Relaxed structures from a DFT study of one added water molecule (whole or as two hydroxyls) in amorphous InGaZnO4 of low density (4.75 g/cm³)

They can include metastable forms and reference structures, such as a clean host or a free molecule. Learned potentials proposed many of the starting structures, and made any amorphous part.

A periodic cell (Ga24H2In24O97Zn24), relaxed in r2SCAN:
171
Lattice="13.8357 0 0 0 13.8357 0 0 0 13.8357" pbc="T T T"
O 5.199 11.522 0.123
O 8.558 8.552 0.164
O 6.982 5.226 0.292
In 2.877 7.36 0.415
O 13.238 10.213 0.36
O 11.745 7.867 0.626
O 3.019 9.558 0.634
Zn 1.331 10.529 0.669
O 10.191 11.249 0.717
O 0.853 7.505 0.794
Zn 8.706 4.575 0.929
Ga 8.62 10.251 1.012
O 9.775 6.098 1.312
In 11.474 9.771 1.406
O 8.797 2.768 1.539
Zn 7.997 13.368 1.634
Zn 5.785 5.563 1.676
O 13.294 5.41 1.823
O 4.155 6.712 1.862
O 7.506 11.391 1.898
Ga 5.695 11.797 1.883
Zn 11.578 6.257 2.024
Zn 8.547 7.525 1.981
O 6.043 13.591 2.125
O 9.548 9.252 2.505
Zn 0.641 6.728 2.628
O 1.218 10.879 2.625
O 7.039 6.703 2.722
O 4.754 4.378 3.022
O 8.782 0.369 3.202
Ga 8.49 2.238 3.217
O 4.573 11.229 3.181
O 12.042 10.432 3.3
Ga 3.836 5.911 3.505
O 6.683 2.3 3.55
Ga 13.773 10.023 3.626
Ga 2.794 11.001 3.557
Ga 5.981 0.607 3.718
O 0.16 8.201 3.813
O 11.215 6.804 3.869
O 2.105 6.253 4.058
O 4.435 1.339 4.338
Ga 5.106 3.156 4.369
O 3.108 9.375 4.385
In 10.277 10.067 4.366
Ga 6.614 6.979 4.46
O 9.235 3.059 4.738
O 6.489 8.782 4.728
Zn 4.92 9.851 4.743
Ga 8.648 13.287 4.79
Zn 9.7 6.919 4.923
O 8.793 11.468 4.915
O 2.408 12.279 4.87
O 4.918 6.418 4.955
Zn 12.665 7.169 4.97
Zn 3.284 0.125 5.247
O 6.844 13.595 5.192
O 8.073 6.03 5.26
O 12.575 2.244 5.373
In 1.736 8.272 5.428
O 1.738 1.323 5.463
O 0.358 10.217 5.472
O 13.371 13.089 5.528
O 3.619 3.767 5.582
O 9.257 8.731 5.623
Ga 8.105 4.218 5.66
O 10.022 0.19 5.769
Zn 10.63 2.071 5.757
O 6.318 3.829 5.761
Zn 1.801 5.366 5.762
Ga 13.824 1.026 5.925
In 7.569 10.04 5.927
Ga 0.961 11.935 5.935
O 0.357 6.786 6.188
O 11.228 10.737 6.207
O 5.731 10.997 6.212
In 11.467 12.732 6.379
Ga 2.432 2.666 6.477
Zn 12.957 3.726 6.525
O 11.703 8.043 6.562
Ga 5.99 12.767 6.641
In 4.961 5.133 6.725
Zn 12.751 9.728 6.796
O 1.055 3.921 6.895
O 11.742 5.138 6.944
O 4.369 13.559 6.912
O 3.006 5.804 7.345
O 2.564 8.88 7.281
O 8.755 4.13 7.427
O 10.991 2.534 7.674
In 10.012 8.776 7.675
O 1.112 11.809 7.737
O 0.054 1.113 7.766
O 5.619 6.917 7.754
In 12.807 6.801 7.86
H 4.246 11.16 7.936
O 7.965 9.645 7.989
O 3.04 1.994 8.071
Ga 10.547 4.273 8.082
O 7.143 12.783 8.098
O 11.804 13.252 8.333
O 8.975 7.092 8.355
In 3.7 7.563 8.357
Zn 1.393 9.968 8.414
O 5.361 3.919 8.518
O 13.495 9.019 8.457
Zn 12.125 1.472 8.664
In 3.628 0.001 8.786
In 1.723 4.992 8.834
In 7.373 3.632 8.855
In 7.065 7.832 8.889
O 4.116 11.432 8.861
O 10.853 10.118 9.147
In 0.219 13.294 9.056
O 13.644 5.453 9.22
Zn 7.925 11.146 9.155
Ga 4.03 2.942 9.303
Ga 7.769 13.736 9.537
O 11.617 7.434 9.58
O 7.509 1.717 9.675
O 10.728 4.766 9.822
O 2.51 6.714 9.914
O 4.974 8.487 9.891
Ga 12.285 9.159 9.908
In 11.171 12.078 9.886
O 9.085 12.535 10.017
O 2.124 13.3 10.039
O 4.628 1.41 10.144
Ga 4.902 10.328 10.113
O 2.823 3.932 10.243
O 12.843 0.864 10.333
O 7.723 4.981 10.336
In 9.372 6.376 10.281
O 1.879 9.594 10.286
O 13.407 11.689 10.271
O 6.623 10.727 10.523
H 13.287 1.496 10.904
In 12.435 5.937 10.867
O 7.788 7.79 10.858
Ga 6.19 1.49 11.104
Ga 1.742 7.917 11.079
In 2.054 11.521 11.079
O 6.65 13.554 11.103
Ga 4.962 7.597 11.619
O 4.081 11.017 11.637
Zn 3.235 5.16 11.682
O 5.1 5.794 11.703
O 12.436 9.433 11.684
O 0.221 7.155 11.857
O 11.318 12.436 11.936
O 10.515 6.363 12.018
In 6.925 4.65 12.206
O 3.218 8.003 12.244
Zn 7.624 9.029 12.3
In 6.354 11.916 12.27
In 13.03 11.332 12.373
O 6.568 2.567 12.463
O 12.64 4.63 12.507
Zn 10.75 4.403 12.588
O 5.67 8.875 12.75
O 9.065 3.749 12.858
O 8.076 10.945 12.904
O 1.194 11.69 12.902
In 9.583 12.422 12.92
O 2.294 5.426 13.297
Zn 13.232 8.376 13.253
Ga 4.276 10.02 13.276
Zn 8.309 2.06 13.567
Zn 10.082 7.343 13.569
O 8.447 0.111 13.684
In 0.266 5.555 13.714

A periodic cell (Ga24H2In24O97Zn24), relaxed in HSE06:
171
Lattice="13.8357 0 0 0 13.8357 0 0 0 13.8357" pbc="T T T"
O 5.232 11.519 0.109
O 8.568 8.559 0.161
O 6.984 5.205 0.291
O 13.235 10.223 0.326
In 2.859 7.347 0.404
O 11.749 7.878 0.634
O 2.99 9.553 0.562
Zn 1.323 10.578 0.649
O 0.852 7.466 0.792
O 10.198 11.248 0.751
Zn 8.717 4.565 0.919
Ga 8.631 10.242 1.027
O 9.777 6.096 1.309
In 11.49 9.773 1.397
O 8.812 2.767 1.558
Zn 5.781 5.567 1.669
Zn 8 13.362 1.658
O 13.29 5.393 1.826
O 4.134 6.706 1.847
O 7.502 11.383 1.889
Ga 5.698 11.798 1.879
Zn 11.571 6.238 2.048
Zn 8.54 7.517 1.961
O 6.044 13.584 2.143
O 9.552 9.254 2.511
Zn 0.651 6.709 2.632
O 1.219 10.874 2.618
O 7.027 6.717 2.717
O 4.746 4.375 3.017
O 4.556 11.202 3.141
O 8.773 0.372 3.224
Ga 8.494 2.243 3.231
O 12.045 10.406 3.288
Ga 3.835 5.907 3.497
O 6.687 2.304 3.554
Ga 13.776 10.017 3.619
Ga 2.784 11.009 3.562
Ga 5.988 0.617 3.724
O 0.166 8.199 3.816
O 11.223 6.755 3.897
O 2.111 6.246 4.058
O 4.44 1.344 4.334
Ga 5.105 3.162 4.365
O 3.096 9.393 4.402
In 10.273 10.095 4.354
Ga 6.617 6.972 4.456
O 6.488 8.77 4.745
Zn 4.926 9.851 4.72
O 9.23 3.061 4.752
Ga 8.64 13.292 4.811
O 4.926 6.405 4.946
O 8.783 11.472 4.911
O 2.391 12.294 4.857
Zn 9.712 6.933 4.951
Zn 12.669 7.184 4.979
Zn 3.269 0.145 5.242
O 8.08 6.029 5.249
O 6.838 13.606 5.204
O 12.579 2.252 5.388
In 1.724 8.3 5.438
O 1.736 1.348 5.478
O 0.354 10.224 5.459
O 13.371 13.104 5.528
O 3.631 3.767 5.589
O 9.274 8.756 5.623
Ga 8.106 4.224 5.672
O 10.024 0.186 5.775
Zn 10.631 2.072 5.772
O 6.32 3.844 5.752
Zn 1.812 5.387 5.773
Ga 13.826 1.035 5.933
In 7.569 10.039 5.913
Ga 0.953 11.94 5.929
O 0.369 6.812 6.202
O 11.248 10.771 6.164
O 5.746 11.008 6.178
In 11.479 12.75 6.381
Ga 2.433 2.691 6.485
Zn 12.965 3.744 6.526
O 11.696 8.048 6.576
Ga 5.965 12.769 6.638
In 4.969 5.133 6.722
Zn 12.737 9.74 6.794
O 1.063 3.939 6.906
O 4.341 13.548 6.922
O 11.747 5.146 6.969
O 3.028 5.798 7.349
O 2.57 8.893 7.28
O 8.753 4.13 7.442
O 10.999 2.541 7.69
In 9.999 8.768 7.676
O 1.087 11.802 7.727
O 0.052 1.085 7.772
O 5.624 6.918 7.76
In 12.811 6.811 7.865
O 7.947 9.635 7.972
H 4.211 11.148 7.966
O 3.049 2.017 8.076
Ga 10.552 4.273 8.096
O 7.098 12.793 8.103
In 3.711 7.573 8.329
O 11.778 13.258 8.333
O 8.978 7.097 8.37
O 13.49 9.028 8.449
Zn 1.391 9.966 8.433
O 5.382 3.916 8.512
Zn 12.129 1.458 8.675
In 3.61 0.035 8.785
In 1.732 5.032 8.845
In 7.382 3.634 8.871
In 7.071 7.829 8.883
O 4.126 11.421 8.888
O 10.843 10.11 9.118
Zn 7.894 11.151 9.128
In 0.202 13.271 9.058
O 13.65 5.464 9.217
Ga 4.04 2.963 9.304
Ga 7.758 13.741 9.524
O 11.635 7.434 9.581
O 7.491 1.716 9.67
O 10.725 4.769 9.834
O 2.465 6.787 9.834
O 4.969 8.476 9.897
Ga 12.279 9.169 9.892
In 11.14 12.07 9.87
O 9.075 12.538 9.95
O 2.117 13.278 10.019
O 4.617 1.422 10.148
Ga 4.912 10.312 10.127
O 2.845 3.972 10.237
O 13.322 11.687 10.233
O 12.869 0.866 10.347
In 9.367 6.37 10.287
O 1.844 9.632 10.327
O 7.736 4.96 10.361
O 6.627 10.722 10.533
O 7.791 7.79 10.841
H 13.341 1.498 10.89
In 12.453 5.953 10.866
Ga 6.182 1.482 11.104
Ga 1.733 7.926 11.065
In 2.106 11.542 11.109
O 6.657 13.553 11.107
Ga 4.945 7.567 11.611
O 4.094 11.001 11.649
O 5.105 5.765 11.717
O 12.43 9.435 11.665
Zn 3.259 5.084 11.768
O 0.225 7.16 11.855
O 11.291 12.412 11.926
O 10.516 6.359 12.009
In 6.928 4.622 12.218
O 3.204 7.915 12.229
Zn 7.62 9.016 12.303
In 13.023 11.328 12.33
In 6.395 11.915 12.267
O 6.563 2.555 12.46
Zn 10.757 4.383 12.523
O 12.656 4.637 12.486
O 5.658 8.848 12.74
O 9.08 3.726 12.861
O 8.104 10.954 12.903
O 1.164 11.741 12.876
In 9.612 12.421 12.975
Zn 13.229 8.374 13.244
O 2.277 5.375 13.341
Ga 4.307 10.02 13.285
Zn 8.334 2.05 13.584
Zn 10.101 7.331 13.574
O 8.475 0.102 13.71
In 0.258 5.521 13.731

A periodic cell (Ga24H2In24O97Zn24), relaxed in r2SCAN:
171
Lattice="13.8357 0 0 0 13.8357 0 0 0 13.8357" pbc="T T T"
O 8.62 8.576 0.117
O 13.319 10.252 0.24
O 5.333 11.441 0.209
O 7.019 5.238 0.265
In 2.91 7.332 0.391
O 11.809 7.895 0.569
Zn 1.415 10.543 0.556
O 10.289 11.261 0.558
O 3.071 9.519 0.66
O 0.885 7.491 0.757
Zn 8.743 4.602 0.911
Ga 8.709 10.295 0.928
O 9.818 6.13 1.264
In 11.562 9.816 1.316
O 8.819 2.801 1.54
Zn 8.083 13.402 1.603
Zn 5.83 5.57 1.653
O 13.322 5.396 1.773
O 4.195 6.697 1.84
Zn 8.582 7.566 1.924
O 7.65 11.423 1.9
Ga 5.824 11.779 1.942
Zn 11.623 6.274 1.965
O 6.128 13.584 2.142
O 9.639 9.286 2.423
O 1.291 10.854 2.543
Zn 0.681 6.702 2.583
O 7.097 6.714 2.688
O 4.8 4.366 3.004
O 8.838 0.391 3.196
Ga 8.52 2.252 3.215
O 12.126 10.446 3.22
O 4.656 11.217 3.2
Ga 3.881 5.898 3.483
Ga 0.014 9.997 3.547
Ga 2.863 10.977 3.491
O 6.715 2.287 3.56
Ga 6.014 0.593 3.736
O 11.262 6.794 3.814
O 0.205 8.175 3.767
O 2.147 6.233 4.033
O 4.455 1.327 4.336
In 10.358 10.062 4.289
Ga 5.139 3.145 4.355
Ga 6.645 6.976 4.424
O 3.148 9.365 4.359
O 9.262 3.074 4.739
O 6.521 8.771 4.698
Zn 9.719 6.893 4.816
Zn 4.944 9.845 4.789
O 2.436 12.283 4.779
Ga 8.67 13.288 4.768
O 4.959 6.4 4.939
Zn 12.705 7.151 4.924
O 8.895 11.475 4.884
O 8.104 6.029 5.223
O 6.876 13.575 5.204
Zn 3.331 0.095 5.274
In 1.78 8.233 5.378
O 0.403 10.202 5.396
O 12.584 2.234 5.503
O 9.326 8.714 5.532
O 1.751 1.258 5.583
O 3.645 3.752 5.567
O 13.41 13.103 5.628
O 6.343 3.821 5.75
Ga 8.126 4.228 5.658
Zn 1.877 5.331 5.741
O 10.039 0.193 5.761
Zn 10.611 2.081 5.799
In 7.649 10.032 5.847
Ga 1.016 11.908 5.852
Ga 0.004 1.033 6.057
O 0.391 6.732 6.138
O 11.308 10.712 6.138
O 5.836 10.978 6.168
In 11.457 12.703 6.327
Ga 2.508 2.64 6.5
Zn 13.037 3.779 6.528
O 11.765 8.02 6.519
In 5.005 5.116 6.729
Zn 12.822 9.705 6.744
Ga 5.997 12.726 6.657
O 1.117 3.895 6.893
O 4.404 13.552 6.924
O 11.759 5.102 6.956
O 2.581 8.816 7.238
O 3.056 5.787 7.332
O 8.745 4.177 7.43
In 10.044 8.704 7.597
O 10.813 2.477 7.74
O 1.184 11.743 7.652
In 12.867 6.783 7.822
O 5.66 6.895 7.754
O 13.81 1.121 7.937
O 8.027 9.617 7.918
O 3.07 1.942 8.088
Ga 10.541 4.26 8.084
O 7.175 12.753 8.114
O 9.002 7.059 8.33
In 3.749 7.559 8.34
O 11.747 13.235 8.314
O 13.553 9.017 8.412
Zn 1.498 9.934 8.403
O 5.383 3.865 8.511
Zn 11.984 1.357 8.602
In 1.782 4.982 8.828
In 3.632 13.727 8.826
In 7.393 3.586 8.854
In 7.102 7.846 8.858
In 0.25 13.139 8.902
O 10.851 10.046 9.067
Zn 7.94 11.107 9.097
O 13.69 5.424 9.183
O 3.854 11.6 9.25
Ga 4.057 2.879 9.317
O 11.674 7.414 9.528
Ga 7.761 13.693 9.573
O 7.529 1.678 9.696
O 10.765 4.751 9.822
Ga 12.324 9.142 9.839
In 11.119 11.969 9.818
O 2.538 6.724 9.891
O 4.995 8.528 9.867
O 1.972 13.427 10.046
Ga 4.923 10.396 10.059
O 13.252 11.695 10.124
O 9.089 12.488 10.083
O 4.645 1.358 10.179
O 2.87 3.92 10.234
O 7.765 4.944 10.325
In 9.391 6.356 10.261
O 1.849 9.627 10.308
O 6.669 10.694 10.471
O 12.277 1.118 10.661
In 12.473 5.925 10.82
O 7.825 7.78 10.823
In 2.367 11.583 10.98
Ga 6.206 1.466 11.132
Ga 1.783 7.94 11.057
H 11.946 0.366 11.236
H 12.594 1.834 11.225
O 6.692 13.531 11.16
Ga 4.995 7.608 11.585
O 12.396 9.491 11.612
Zn 3.281 5.163 11.659
O 5.138 5.799 11.654
O 0.238 7.177 11.813
O 4.262 10.941 11.775
O 11.433 12.681 11.848
O 10.569 6.38 11.981
In 6.942 4.649 12.186
O 3.254 7.982 12.226
In 13.137 11.361 12.235
Zn 7.664 9.013 12.268
In 6.344 11.849 12.257
O 6.605 2.566 12.468
O 12.681 4.598 12.452
Zn 10.78 4.43 12.559
O 1.305 11.667 12.738
O 9.107 3.764 12.848
O 5.748 8.776 12.8
In 9.629 12.459 12.792
O 8.131 10.961 12.854
Zn 13.263 8.407 13.168
O 2.32 5.409 13.265
Ga 4.402 9.948 13.378
Zn 10.139 7.373 13.524
Zn 8.358 2.082 13.561
O 8.577 0.15 13.672
In 0.292 5.562 13.665

A periodic cell (Ga24H2In24O97Zn24), relaxed in HSE06:
171
Lattice="13.8357 0 0 0 13.8357 0 0 0 13.8357" pbc="T T T"
O 8.623 8.582 0.112
O 13.314 10.26 0.219
O 5.351 11.439 0.189
O 7.014 5.215 0.265
In 2.896 7.322 0.381
Zn 1.411 10.581 0.546
O 11.81 7.906 0.571
O 3.051 9.511 0.604
O 10.291 11.254 0.587
O 0.887 7.453 0.756
Zn 8.748 4.593 0.902
Ga 8.713 10.286 0.938
O 9.816 6.13 1.261
In 11.572 9.815 1.311
O 8.835 2.801 1.558
Zn 8.086 13.393 1.622
Zn 5.821 5.571 1.65
O 13.316 5.381 1.773
O 4.169 6.684 1.83
Zn 8.57 7.557 1.906
O 7.64 11.414 1.886
Ga 5.819 11.782 1.927
Zn 11.612 6.253 1.989
O 6.127 13.578 2.151
O 9.637 9.288 2.428
O 1.29 10.851 2.54
Zn 0.687 6.685 2.587
O 7.08 6.727 2.686
O 4.787 4.36 3.004
O 8.832 0.393 3.212
Ga 8.523 2.254 3.226
O 12.125 10.418 3.21
O 4.642 11.193 3.161
Ga 3.878 5.893 3.482
Ga 0.015 9.991 3.543
Ga 2.855 10.985 3.495
O 6.718 2.291 3.561
Ga 6.021 0.603 3.734
O 11.267 6.743 3.844
O 0.209 8.172 3.769
O 2.153 6.231 4.042
O 4.461 1.329 4.327
In 10.347 10.086 4.279
Ga 5.135 3.147 4.354
Ga 6.647 6.965 4.426
O 3.139 9.382 4.372
O 6.522 8.754 4.724
O 9.257 3.072 4.752
Zn 4.954 9.846 4.763
O 2.423 12.296 4.767
Ga 8.667 13.29 4.781
O 4.965 6.383 4.934
Zn 9.732 6.905 4.855
Zn 12.708 7.164 4.933
O 8.879 11.475 4.877
O 8.11 6.021 5.215
O 6.875 13.588 5.207
Zn 3.321 0.113 5.27
In 1.775 8.246 5.378
O 0.4 10.208 5.384
O 12.595 2.239 5.501
O 9.342 8.737 5.538
O 1.75 1.277 5.598
O 3.653 3.747 5.579
O 13.413 13.114 5.628
O 6.343 3.83 5.745
Ga 8.126 4.227 5.671
O 10.046 0.184 5.76
Zn 10.62 2.078 5.799
Zn 1.883 5.343 5.759
In 7.648 10.03 5.842
Ga 1.01 11.91 5.843
Ga 0.007 1.039 6.059
O 11.323 10.74 6.098
O 5.85 10.993 6.136
O 0.401 6.754 6.15
In 11.47 12.715 6.328
Ga 2.506 2.655 6.516
Zn 13.038 3.782 6.532
O 11.76 8.024 6.536
Ga 5.985 12.733 6.648
In 5.01 5.109 6.73
Zn 12.811 9.715 6.739
O 1.121 3.905 6.909
O 4.387 13.541 6.926
O 11.767 5.11 6.978
O 2.591 8.812 7.229
O 3.075 5.774 7.343
O 8.745 4.167 7.446
In 10.039 8.706 7.602
O 1.17 11.736 7.639
O 10.848 2.492 7.738
In 12.873 6.79 7.825
O 5.665 6.888 7.766
O 13.8 1.101 7.94
O 8.016 9.612 7.907
O 3.083 1.946 8.092
Ga 10.548 4.262 8.093
O 7.139 12.766 8.115
O 9.009 7.072 8.345
In 3.758 7.559 8.32
O 11.73 13.233 8.309
O 13.553 9.032 8.404
Zn 1.507 9.926 8.405
O 5.4 3.856 8.511
Zn 11.978 1.344 8.626
In 1.791 5.008 8.844
In 7.108 7.847 8.85
In 3.642 13.732 8.83
In 7.4 3.588 8.871
In 0.263 13.129 8.891
O 10.863 10.053 9.043
Zn 7.911 11.116 9.075
O 13.701 5.439 9.184
Ga 4.066 2.884 9.316
O 3.866 11.614 9.27
O 11.697 7.416 9.529
Ga 7.761 13.697 9.561
O 7.522 1.678 9.693
O 10.761 4.76 9.829
O 2.51 6.774 9.834
Ga 12.326 9.148 9.825
In 11.109 11.973 9.81
O 4.984 8.525 9.867
O 9.089 12.489 10.012
O 1.978 13.419 10.029
Ga 4.913 10.389 10.07
O 13.23 11.735 10.122
O 4.647 1.36 10.18
O 2.889 3.941 10.228
In 9.381 6.349 10.266
O 1.843 9.652 10.324
O 7.775 4.925 10.351
O 6.658 10.694 10.468
O 12.201 1.149 10.704
In 12.488 5.939 10.817
O 7.826 7.782 10.804
Ga 1.779 7.949 11.041
In 2.377 11.599 10.99
Ga 6.208 1.454 11.132
O 6.709 13.529 11.163
H 11.918 0.375 11.264
H 12.588 1.829 11.263
Ga 4.978 7.589 11.573
O 12.405 9.509 11.59
Zn 3.302 5.098 11.723
O 5.141 5.781 11.668
O 0.241 7.189 11.807
O 4.259 10.941 11.778
O 11.414 12.664 11.848
O 10.567 6.381 11.969
In 6.937 4.624 12.197
O 3.241 7.919 12.215
In 13.138 11.366 12.217
In 6.365 11.842 12.243
Zn 7.655 9.001 12.269
O 12.695 4.609 12.434
O 6.602 2.554 12.465
Zn 10.782 4.419 12.501
O 1.29 11.706 12.724
O 5.733 8.765 12.781
O 8.15 10.975 12.845
In 9.652 12.455 12.842
O 9.12 3.748 12.853
Zn 13.256 8.41 13.157
O 2.305 5.37 13.295
Ga 4.412 9.951 13.373
Zn 10.152 7.362 13.529
Zn 8.382 2.074 13.576
O 8.609 0.145 13.697
In 0.287 5.534 13.68
